Relaxed structures: P63/mmc MgMoN2(10-10) on I-42d CuInSe2(103)

2 cells of MgMoN2(10-10) on 1 of CuInSe2(103), with [1-210] along [010]; the film is strained by −0.5% and −0.6% in the plane and +0.4% along its normal. The learned potential PET-MAD placed the film on the substrate, for up to three pairs of terminations. DFT then relaxed up to 6 Å on each side of the interface, with the rest of the substrate held and the rest of the film rigid, and the same atoms of each slab alone.

The interface (14 Cu, 14 In, 36 Mg, 36 Mo, 72 N and 28 Se atoms), relaxed in r2SCAN+rVV10:
200
Lattice="5.7861 0 0 -2.893 10.4423 0 0 0 60.48" pbc="T T F"
Se 4.511 4.413 7.069
Se 4.524 0.731 7.864
Cu 2.993 5.796 7.934
Cu 3.323 2.751 8.28
In 0.45 9.316 9.009
Se 1.503 6.925 9.185
In -0.106 4.821 9.306
Se 1.427 2.701 9.712
Cu 5.545 0.83 10.018
Se -1.619 9.345 10.577
Cu 2.996 7.281 11.068
Se -1.421 5.368 11.521
In 2.863 3.25 11.805
Se 4.518 1.246 12.191
In 0 9.687 12.627
Se 1.446 7.532 12.932
Cu 0 5.668 13.431
Se 1.272 3.658 13.834
Cu 0 1.649 14.236
Se -1.446 10.227 14.735
In 2.893 8.072 15.04
Se -1.272 6.063 15.442
In 2.893 4.053 15.844
Se 4.34 1.898 16.149
Cu 2.893 0.034 16.649
Se 1.272 8.467 17.051
Cu 0 6.458 17.453
Se 1.446 4.593 17.952
In 0 2.439 18.257
Se 1.621 0.429 18.66
In 2.893 8.862 19.062
Se -1.446 6.707 19.367
Cu 2.893 4.843 19.866
Se 4.165 2.834 20.268
Cu 2.893 0.824 20.671
Se 1.446 9.402 21.17
In 0 7.248 21.475
Se 1.621 5.238 21.877
In 0 3.229 22.279
Se 1.446 1.074 22.584
Cu 2.893 9.652 23.084
Se -1.621 7.643 23.486
Cu 2.9 5.657 23.869
Se 4.313 3.76 24.347
In 2.944 1.543 24.667
Se 1.629 9.986 25.141
In -0.135 8.069 25.616
Se 1.462 5.981 25.743
Cu 0.291 3.934 25.968
Se 1.292 1.893 26.63
Cu 2.774 10.398 27.266
Se -1.493 8.573 27.762
Se -1.012 4.557 27.992
In 2.683 6.487 28.048
In 3.04 2.415 28.527
Se 4.501 0.454 29.297
Mo 2.818 4.709 30.227
Mo -0.087 4.709 30.257
N 1.324 3.434 31.008
N 4.283 3.446 31.021
N -1.49 5.99 30.98
N 1.343 5.958 31.04
Mg -0.115 1.82 31.453
Mg -0.075 7.401 31.735
Mg 2.815 2.023 31.763
Mg 2.815 7.365 31.76
N 1.357 0.769 32.631
N -1.529 8.624 32.643
N 4.252 0.767 32.679
Mo 1.362 4.693 32.696
Mo 4.266 4.707 32.695
N 1.37 8.623 32.654
Mo -0.08 9.922 33.4
Mo 2.809 9.924 33.404
N -0.086 3.444 33.521
N 2.818 3.422 33.504
N -0.081 5.986 33.51
N 2.817 5.978 33.508
Mg 1.348 2.081 34.261
Mg 4.272 2.087 34.278
Mg -1.526 7.329 34.293
Mg 1.366 7.323 34.295
N -0.08 0.749 35.145
N 2.808 0.75 35.142
N -0.082 8.657 35.147
N 2.812 8.658 35.147
Mo -0.081 4.71 35.177
Mo 2.813 4.702 35.175
N 1.366 3.421 36.007
N 4.259 3.422 36.009
N -1.53 5.991 36.01
N 1.368 5.99 36.01
Mo -1.527 9.926 35.981
Mo 1.364 9.927 35.98
Mg -0.08 2.095 36.831
Mg 2.813 2.095 36.831
Mg -0.082 7.315 36.832
Mg 2.811 7.315 36.832
N 1.367 0.769 37.673
N 4.26 0.769 37.673
Mo 1.365 4.705 37.673
Mo 4.258 4.705 37.673
N -1.529 8.642 37.676
N 1.364 8.642 37.676
N -0.081 3.421 38.513
N 2.812 3.421 38.513
N -0.082 5.99 38.516
N 2.812 5.99 38.516
Mo -0.081 9.927 38.515
Mo 2.812 9.927 38.515
Mg 1.366 2.095 39.357
Mg 4.259 2.095 39.357
Mg -1.529 7.315 39.358
Mg 1.365 7.315 39.358
N -0.08 0.769 40.199
N 2.813 0.769 40.199
Mo -0.081 4.705 40.2
Mo 2.812 4.705 40.2
N -0.083 8.642 40.202
N 2.811 8.642 40.202
N 1.366 3.421 41.039
N 4.259 3.421 41.039
N -1.528 5.99 41.042
N 1.365 5.99 41.042
Mo -1.528 9.927 41.042
Mo 1.365 9.927 41.042
Mg -0.08 2.095 41.883
Mg 2.813 2.095 41.883
Mg -0.082 7.315 41.884
Mg 2.811 7.315 41.884
N 1.367 0.769 42.725
N 4.26 0.769 42.725
Mo 1.365 4.705 42.726
Mo 4.258 4.705 42.726
N -1.529 8.642 42.728
N 1.364 8.642 42.728
N -0.081 3.421 43.565
N 2.812 3.421 43.565
N -0.082 5.99 43.568
N 2.812 5.99 43.568
Mo -0.081 9.927 43.568
Mo 2.812 9.927 43.568
Mg 1.366 2.095 44.409
Mg 4.259 2.095 44.409
Mg -1.529 7.315 44.411
Mg 1.365 7.315 44.411
N -0.08 0.769 45.251
N 2.813 0.769 45.251
Mo -0.081 4.705 45.252
Mo 2.812 4.705 45.252
N -0.083 8.642 45.254
N 2.811 8.642 45.254
N 1.366 3.421 46.091
N 4.259 3.421 46.091
N -1.528 5.99 46.094
N 1.365 5.99 46.094
Mo -1.528 9.927 46.094
Mo 1.365 9.927 46.094
Mg -0.08 2.095 46.935
Mg 2.813 2.095 46.935
Mg -0.082 7.315 46.937
Mg 2.811 7.315 46.937
N 1.367 0.769 47.777
N 4.26 0.769 47.777
Mo 1.365 4.705 47.778
Mo 4.258 4.705 47.778
N -1.529 8.642 47.78
N 1.364 8.642 47.78
N -0.08 3.441 48.605
N 2.813 3.441 48.605
N -0.08 5.97 48.607
N 2.813 5.97 48.607
Mo -0.081 9.926 48.6
Mo 2.813 9.926 48.6
Mg 1.366 2.117 49.456
Mg 4.259 2.117 49.456
Mg -1.528 7.295 49.456
Mg 1.365 7.295 49.456
N -0.081 0.763 50.266
N 2.812 0.763 50.266
N -0.082 8.648 50.266
N 2.811 8.648 50.266
Mo -0.078 4.705 50.354
Mo 2.815 4.705 50.354
N 1.365 3.411 51.126
N 4.258 3.411 51.126
N -1.529 5.998 51.127
N 1.364 5.998 51.127
Mo -1.528 9.926 51.079
Mo 1.365 9.926 51.079
Mg -0.082 2.155 51.979
Mg 2.812 2.155 51.979
Mg -0.082 7.257 51.979
Mg 2.811 7.257 51.979
N 1.364 0.788 52.809
N 4.257 0.788 52.809
N -1.529 8.621 52.812
N 1.364 8.621 52.812
Mo -0.085 9.926 53.44
Mo 2.808 9.926 53.44

The strained slab of P63/mmc MgMoN2(10-10) alone (36 Mg, 36 Mo and 72 N atoms), relaxed in r2SCAN+rVV10:
144
Lattice="5.7861 0 0 -2.893 10.4423 0 0 0 38.4" pbc="T T F"
Mo -0.079 4.709 7.57
Mo 2.814 4.709 7.57
N 1.367 3.426 8.277
N 4.26 3.426 8.277
N -1.526 5.993 8.277
N 1.367 5.993 8.277
Mg -0.079 2.056 9.102
Mg 2.814 2.056 9.102
Mg -0.079 7.363 9.102
Mg 2.814 7.363 9.102
N 1.367 0.793 9.954
N 4.26 0.793 9.954
Mo 1.367 4.71 9.981
Mo 4.26 4.71 9.981
N -1.526 8.626 9.954
N 1.367 8.626 9.954
Mo -0.079 9.931 10.715
Mo 2.814 9.93 10.715
N -0.079 3.441 10.805
N 2.814 3.441 10.805
N -0.079 5.978 10.805
N 2.814 5.978 10.805
Mg 1.367 2.082 11.617
Mg 4.26 2.082 11.617
Mg -1.526 7.337 11.617
Mg 1.367 7.337 11.617
N -0.079 0.758 12.45
N 2.814 0.758 12.45
Mo -0.079 4.71 12.478
Mo 2.814 4.71 12.478
N -0.079 8.66 12.451
N 2.814 8.66 12.451
N 1.367 3.425 13.31
N 4.26 3.425 13.309
N -1.526 5.995 13.31
N 1.367 5.995 13.31
Mo -1.526 9.93 13.292
Mo 1.367 9.93 13.292
Mg -0.078 2.1 14.141
Mg 2.815 2.1 14.141
Mg -0.08 7.32 14.143
Mg 2.813 7.32 14.143
N 1.369 0.773 14.983
N 4.262 0.773 14.983
Mo 1.367 4.71 14.984
Mo 4.26 4.71 14.984
N -1.527 8.646 14.986
N 1.366 8.646 14.986
N -0.079 3.425 15.824
N 2.814 3.425 15.824
N -0.08 5.994 15.826
N 2.813 5.994 15.826
Mo -0.079 9.931 15.826
Mo 2.814 9.931 15.826
Mg 1.368 2.1 16.667
Mg 4.261 2.1 16.667
Mg -1.527 7.32 16.669
Mg 1.366 7.32 16.669
N -0.078 0.773 17.509
N 2.815 0.773 17.509
Mo -0.079 4.71 17.51
Mo 2.814 4.71 17.51
N -0.081 8.646 17.513
N 2.812 8.646 17.513
N 1.367 3.425 18.35
N 4.26 3.425 18.35
N -1.526 5.994 18.352
N 1.367 5.994 18.352
Mo -1.526 9.931 18.352
Mo 1.367 9.931 18.352
Mg -0.078 2.1 19.193
Mg 2.815 2.1 19.193
Mg -0.08 7.32 19.195
Mg 2.813 7.32 19.195
N 1.369 0.773 20.035
N 4.262 0.773 20.035
Mo 1.367 4.71 20.036
Mo 4.26 4.71 20.036
N -1.527 8.646 20.039
N 1.366 8.646 20.039
N -0.079 3.425 20.876
N 2.814 3.425 20.876
N -0.08 5.994 20.878
N 2.813 5.994 20.878
Mo -0.079 9.931 20.878
Mo 2.814 9.931 20.878
Mg 1.368 2.1 21.719
Mg 4.261 2.1 21.719
Mg -1.527 7.32 21.721
Mg 1.366 7.32 21.721
N -0.078 0.773 22.561
N 2.815 0.773 22.561
Mo -0.079 4.71 22.562
Mo 2.814 4.71 22.562
N -0.081 8.646 22.565
N 2.812 8.646 22.565
N 1.367 3.425 23.402
N 4.26 3.425 23.402
N -1.526 5.994 23.404
N 1.367 5.994 23.404
Mo -1.526 9.931 23.404
Mo 1.367 9.931 23.404
Mg -0.078 2.1 24.245
Mg 2.815 2.1 24.245
Mg -0.08 7.32 24.247
Mg 2.813 7.32 24.247
N 1.369 0.773 25.087
N 4.262 0.773 25.087
Mo 1.367 4.71 25.088
Mo 4.26 4.71 25.088
N -1.527 8.646 25.091
N 1.366 8.646 25.091
N -0.078 3.445 25.915
N 2.815 3.445 25.915
N -0.079 5.974 25.918
N 2.814 5.974 25.918
Mo -0.079 9.93 25.91
Mo 2.814 9.93 25.91
Mg 1.368 2.121 26.766
Mg 4.261 2.121 26.766
Mg -1.526 7.299 26.767
Mg 1.367 7.299 26.767
N -0.08 0.767 27.577
N 2.814 0.767 27.577
N -0.08 8.652 27.576
N 2.813 8.652 27.576
Mo -0.076 4.709 27.664
Mo 2.817 4.709 27.664
N 1.366 3.415 28.436
N 4.259 3.415 28.436
N -1.527 6.003 28.437
N 1.366 6.003 28.437
Mo -1.526 9.93 28.39
Mo 1.367 9.93 28.39
Mg -0.08 2.16 29.29
Mg 2.813 2.16 29.29
Mg -0.08 7.261 29.289
Mg 2.813 7.261 29.289
N 1.366 0.792 30.119
N 4.259 0.792 30.119
N -1.528 8.625 30.123
N 1.365 8.625 30.123
Mo -0.083 9.93 30.75
Mo 2.81 9.93 30.75

The interface (14 Cu, 14 In, 36 Mg, 36 Mo, 72 N and 28 Se atoms), relaxed in r2SCAN+rVV10:
200
Lattice="5.7861 0 0 -2.893 10.4423 0 0 0 60.48" pbc="T T F"
Se 1.65 6.345 7.098
Se 1.608 2.144 7.921
In 0.486 4.49 8.156
Se -1.49 8.426 8.825
In 0.384 0.287 9.15
Cu 2.697 6.506 9.197
Se 4.181 4.542 9.715
Cu 2.765 2.543 9.996
Se 4.184 0.664 10.706
In -0.015 8.8 10.914
Se 1.637 6.852 11.361
In -0.037 4.88 11.767
Se 1.446 2.746 12.041
Cu -0.003 0.86 12.517
Se -1.621 9.291 12.96
Cu 2.893 7.282 13.363
Se -1.446 5.418 13.862
In 2.893 3.263 14.167
Se 4.514 1.254 14.569
In 0 9.687 14.971
Se 1.446 7.532 15.276
Cu 0 5.668 15.776
Se 1.272 3.658 16.178
Cu 0 1.649 16.58
Se -1.446 10.227 17.079
In 2.893 8.072 17.384
Se -1.272 6.063 17.786
In 2.893 4.053 18.189
Se 4.34 1.898 18.494
Cu 2.893 0.034 18.993
Se 1.272 8.467 19.395
Cu 0 6.458 19.797
Se 1.446 4.593 20.297
In 0 2.439 20.602
Se 1.621 0.429 21.004
In 2.893 8.862 21.406
Se -1.446 6.707 21.711
Cu 2.893 4.843 22.21
Se 4.165 2.834 22.613
Cu 2.893 0.824 23.015
Se 1.446 9.402 23.514
In 0 7.248 23.819
Se 1.576 5.191 24.18
In -0.015 3.175 24.634
Se 1.45 1.053 24.949
Cu 2.798 9.737 25.495
Se -1.733 7.665 25.686
Cu 3.007 5.554 26.046
Se 4.374 3.712 26.781
In 2.855 1.57 27.109
Se 1.358 9.818 27.423
Se 1.609 5.829 28.049
In -0.622 7.791 28.032
Cu 0.417 3.781 28.313
Cu 0.015 0.498 28.606
Se 1.549 1.968 29.343
Mo 0.043 6.243 30.224
Mo 2.903 6.264 30.218
N 4.351 4.989 30.941
N 1.49 4.983 31.034
N 1.488 7.54 30.984
N -1.434 7.498 31.051
Mg 2.909 3.536 31.692
Mg 0.031 3.561 31.717
Mg 0.025 8.91 31.756
Mg 2.92 8.924 31.752
N 4.364 2.322 32.624
N -1.42 10.166 32.642
N 1.469 10.168 32.633
N 1.466 2.318 32.66
Mo -1.419 6.232 32.676
Mo 1.477 6.247 32.678
Mo 0.026 1.024 33.393
Mo 2.917 1.022 33.394
N 0.03 4.963 33.486
N 2.918 4.964 33.49
N 0.026 7.517 33.495
N 2.921 7.518 33.497
Mg 1.473 3.621 34.284
Mg 4.363 3.616 34.273
Mg -1.422 8.863 34.288
Mg 1.472 8.867 34.287
N 0.023 2.287 35.133
N 2.919 2.287 35.133
N 0.025 10.193 35.134
N 2.917 10.194 35.133
Mo 0.025 6.239 35.162
Mo 2.919 6.24 35.162
Mo 1.471 1.019 35.97
Mo 4.364 1.018 35.971
N 1.472 4.955 35.995
N 4.365 4.954 35.993
N -1.421 7.524 35.995
N 1.471 7.525 35.995
Mg 0.026 3.63 36.82
Mg 2.919 3.63 36.82
Mg 0.024 8.85 36.821
Mg 2.917 8.85 36.821
N 1.473 2.303 37.662
N 4.366 2.303 37.662
Mo -1.422 6.24 37.663
Mo 1.471 6.24 37.663
N -1.423 10.176 37.665
N 1.47 10.176 37.665
Mo 0.025 1.019 38.505
Mo 2.918 1.019 38.505
N 0.025 4.955 38.502
N 2.918 4.955 38.502
N 0.024 7.524 38.505
N 2.917 7.524 38.505
Mg 1.472 3.63 39.346
Mg 4.365 3.63 39.346
Mg -1.423 8.85 39.347
Mg 1.47 8.85 39.347
N 0.026 2.303 40.188
N 2.919 2.303 40.188
Mo 0.025 6.24 40.189
Mo 2.918 6.24 40.189
N 0.023 10.176 40.191
N 2.916 10.176 40.191
Mo 1.471 1.019 41.031
Mo 4.364 1.019 41.031
N 1.472 4.955 41.028
N 4.365 4.955 41.028
N -1.422 7.524 41.031
N 1.471 7.524 41.031
Mg 0.026 3.63 41.872
Mg 2.919 3.63 41.872
Mg 0.024 8.85 41.874
Mg 2.917 8.85 41.874
N 1.473 2.303 42.714
N 4.366 2.303 42.714
Mo -1.422 6.24 42.715
Mo 1.471 6.24 42.715
N -1.423 10.176 42.717
N 1.47 10.176 42.717
Mo 0.025 1.019 43.557
Mo 2.918 1.019 43.557
N 0.025 4.955 43.554
N 2.918 4.955 43.554
N 0.024 7.524 43.557
N 2.917 7.524 43.557
Mg 1.472 3.63 44.398
Mg 4.365 3.63 44.398
Mg -1.423 8.85 44.4
Mg 1.47 8.85 44.4
N 0.026 2.303 45.24
N 2.919 2.303 45.24
Mo 0.025 6.24 45.241
Mo 2.918 6.24 45.241
N 0.023 10.176 45.243
N 2.916 10.176 45.243
Mo 1.471 1.019 46.083
Mo 4.364 1.019 46.083
N 1.472 4.955 46.08
N 4.365 4.955 46.08
N -1.422 7.524 46.083
N 1.471 7.524 46.083
Mg 0.026 3.63 46.924
Mg 2.919 3.63 46.924
Mg 0.024 8.85 46.926
Mg 2.917 8.85 46.926
N 1.473 2.303 47.766
N 4.366 2.303 47.766
Mo -1.422 6.24 47.767
Mo 1.471 6.24 47.767
N -1.423 10.176 47.769
N 1.47 10.176 47.769
Mo 0.025 1.018 48.589
Mo 2.918 1.018 48.589
N 0.026 4.976 48.594
N 2.919 4.976 48.594
N 0.025 7.505 48.596
N 2.918 7.505 48.596
Mg 1.472 3.651 49.445
Mg 4.365 3.651 49.445
Mg -1.422 8.829 49.446
Mg 1.471 8.829 49.446
N 0.025 2.297 50.255
N 2.918 2.297 50.255
Mo 0.028 6.24 50.343
Mo 2.921 6.24 50.343
N 0.024 10.182 50.255
N 2.917 10.182 50.255
Mo 1.471 1.018 51.068
Mo 4.364 1.018 51.068
N 1.47 4.946 51.115
N 4.363 4.946 51.115
N -1.423 7.533 51.116
N 1.47 7.533 51.116
Mg 0.024 3.69 51.968
Mg 2.917 3.69 51.968
Mg 0.024 8.792 51.968
Mg 2.917 8.792 51.968
N 1.47 2.323 52.798
N 4.363 2.323 52.798
N -1.423 10.155 52.802
N 1.47 10.155 52.802
Mo 0.021 1.018 53.429
Mo 2.914 1.018 53.429
